Relaxed surfaces of InAl3As4 (Pmn21)

Miller indices refer to the conventional cell with roughly a = 8.1 Å, b = 7.0 Å, c = 6.7 Å. A slab's termination, or an adsorbate's site, needn't be the most stable one. Unless it was free, the lattice is the bulk crystal's, which may come from another functional.

A (010) slab (12 Al, 16 As and 4 In atoms), relaxed in r2SCAN+rVV10:
32
Lattice="6.6911 0 0 0 8.1313 0 0 0 26.121" pbc="T T F"
As 3.908 0 6.936
As 4.152 4.066 7.053
In 6.322 0 7.69
Al 6.374 4.066 7.808
Al 3.477 2.033 8.279
Al 3.477 6.098 8.279
As 0.964 2.118 8.426
As 0.964 6.014 8.426
As 4.282 1.941 10.626
As 4.282 6.19 10.626
Al 0.052 2.036 10.739
Al 0.052 6.095 10.739
As 0.95 0 11.774
Al 3.415 0 11.82
As 0.765 4.066 11.939
In 3.406 4.066 11.872
In 0.06 0 14.249
As 4.111 0 14.182
Al 0.069 4.066 14.301
As 4.296 4.066 14.347
Al 3.398 2.03 15.382
Al 3.398 6.102 15.382
As 0.937 2.124 15.495
As 0.937 6.007 15.495
As 4.309 1.948 17.695
As 4.309 6.183 17.695
Al 0.131 2.033 17.842
Al 0.131 6.099 17.842
Al 3.029 0 18.313
In 2.976 4.066 18.431
As 0.806 0 19.068
As 0.562 4.066 19.185

A (010) slab (12 Al, 16 As and 4 In atoms), relaxed in r2SCAN+rVV10:
32
Lattice="6.6911 0 0 0 8.1313 0 0 0 26.1625" pbc="T T F"
As 4.146 1.941 6.931
As 4.146 6.19 6.931
Al 6.344 2.004 7.753
Al 6.344 6.127 7.753
As 0.958 0 8.221
Al 3.492 0 8.263
In 3.481 4.066 8.316
As 0.784 4.066 8.431
As 4.083 0 10.68
In 0.031 0 10.755
Al 0.043 4.066 10.804
As 4.276 4.066 10.854
Al 3.413 2.028 11.905
Al 3.413 6.104 11.905
As 0.951 2.128 11.97
As 0.951 6.003 11.97
As 4.297 1.938 14.192
As 4.297 6.194 14.192
Al 0.067 2.038 14.257
Al 0.067 6.093 14.257
As 0.931 0 15.308
Al 3.389 0 15.358
In 3.377 4.066 15.407
As 0.737 4.066 15.483
As 4.129 0 17.732
In 0.136 0 17.847
Al 0.146 4.066 17.9
As 4.303 4.066 17.941
Al 2.999 2.062 18.409
Al 2.999 6.07 18.409
As 0.8 2.124 19.231
As 0.8 6.007 19.231

A (100) slab (12 Al, 16 As and 4 In atoms), relaxed in r2SCAN+rVV10 with the first 16 atoms held:
32
Lattice="6.6911 0 0 0 7.0321 0 0 0 28.6672" pbc="T T F"
As 4.234 4.637 11.236
Al 3.346 2.357 11.327
Al 0.001 4.675 11.339
As 0.889 2.395 11.43
Al 6.687 1.209 13.366
As 4.23 1.306 13.366
As 0.698 5.891 13.366
In 3.333 5.868 13.366
As 0.889 2.395 15.301
Al 3.346 2.357 15.404
Al 0.001 4.675 15.393
As 4.234 4.637 15.496
As 4.044 1.142 17.432
In 6.679 1.164 17.432
As 0.884 5.726 17.432
Al 3.342 5.824 17.432
As 0.843 2.285 6.948
As 4.187 4.754 7.125
Al 3.066 2.728 7.75
Al 6.457 4.265 7.749
In 0.019 1.206 9.217
Al 3.387 5.767 9.212
As 4.053 1.123 9.305
As 0.899 5.746 9.31
As 4.231 4.63 19.382
Al 3.378 2.326 19.513
Al 0.009 4.719 19.522
As 0.895 2.416 19.593
Al 6.397 0.856 21.009
In 3.051 6.243 21.074
As 4.173 1.456 21.661
As 0.59 5.76 21.665

A (110) slab (12 Al, 16 As and 4 In atoms), relaxed in r2SCAN+rVV10:
32
Lattice="6.6911 0 0 0 10.7503 0 0 0 24.0787" pbc="T T F"
As 0.638 2.418 7.002
As 4.231 10.506 7.476
In 3.084 2.048 7.694
Al 6.453 0.447 8.048
As 0.849 6.208 8.284
Al 0.145 3.937 8.878
Al 3.074 5.984 9.039
As 4.329 3.918 9.058
As 0.947 9.855 9.695
Al 3.427 9.991 9.729
As 4.306 7.733 10.146
Al 0.096 7.569 10.163
As 0.965 3.18 11.087
Al 3.436 3.06 11.217
In 0.067 0.745 11.578
As 4.107 0.719 11.603
In 3.413 6.93 12.501
As 0.762 6.956 12.476
Al 0.09 4.615 12.861
As 4.311 4.495 12.992
Al 3.442 0.106 13.916
As 0.961 10.692 13.933
Al 0.082 8.434 14.35
As 4.292 8.571 14.384
Al 6.419 1.692 15.039
As 0.983 3.757 15.021
Al 3.49 3.738 15.201
As 4.194 1.467 15.795
Al 3.107 7.228 16.031
In 6.429 5.627 16.384
As 0.886 7.919 16.603
As 3.984 5.257 17.077

A (120) slab (24 Al, 32 As and 8 In atoms), relaxed in r2SCAN+rVV10:
64
Lattice="6.6911 0 0 0 17.7179 0 0 0 26.6441" pbc="T T F"
As 4.216 1.296 7.061
As 0.885 3.83 7.288
Al 6.463 1.766 7.734
As 4.22 8.21 7.694
Al 3.141 3.262 7.899
As 0.644 10.868 8.066
Al 6.439 8.675 8.464
As 3.945 15.269 8.481
In 3.112 10.347 8.617
As 0.973 0.107 9.033
Al 3.481 17.639 8.973
In 6.367 15.57 9.194
As 4.289 4.745 9.437
Al 0.079 4.637 9.457
As 0.937 6.941 9.686
Al 3.419 7.031 9.684
Al 0.045 11.634 10.312
As 4.27 11.755 10.494
Al 3.405 14.081 10.55
As 0.939 13.893 10.726
As 4.291 0.817 11.148
Al 0.068 0.945 11.194
As 0.763 3.297 11.445
In 3.408 3.274 11.461
As 4.094 7.926 11.902
In 0.047 7.917 11.993
As 0.936 10.38 12.234
Al 3.402 10.274 12.277
As 4.286 14.987 12.676
Al 0.054 14.876 12.811
As 0.955 17.171 12.936
Al 3.42 17.24 13.027
Al 0.074 4.21 13.617
As 4.301 4.278 13.708
Al 3.4 6.574 13.833
As 0.941 6.463 13.968
As 4.281 11.07 14.41
Al 0.056 11.175 14.367
As 0.749 13.524 14.742
In 3.393 13.533 14.651
As 4.108 0.435 15.2
In 0.063 0.458 15.184
Al 3.413 2.786 15.45
As 0.945 2.915 15.496
As 4.285 7.557 15.918
Al 0.059 7.368 16.094
As 0.924 9.695 16.15
Al 3.39 9.815 16.332
Al 0.074 14.419 16.961
As 4.283 14.509 16.958
As 0.943 16.705 17.207
Al 3.425 16.812 17.187
In 3.022 5.879 17.45
As 4.319 3.624 17.611
Al 0.136 3.811 17.671
In 6.457 11.103 18.027
As 0.6 6.181 18.163
Al 3.094 12.775 18.18
As 3.989 10.582 18.578
Al 6.487 0.47 18.746
Al 3.117 1.966 18.91
As 0.874 13.24 18.95
As 4.23 17.62 19.357
As 0.87 2.435 19.583
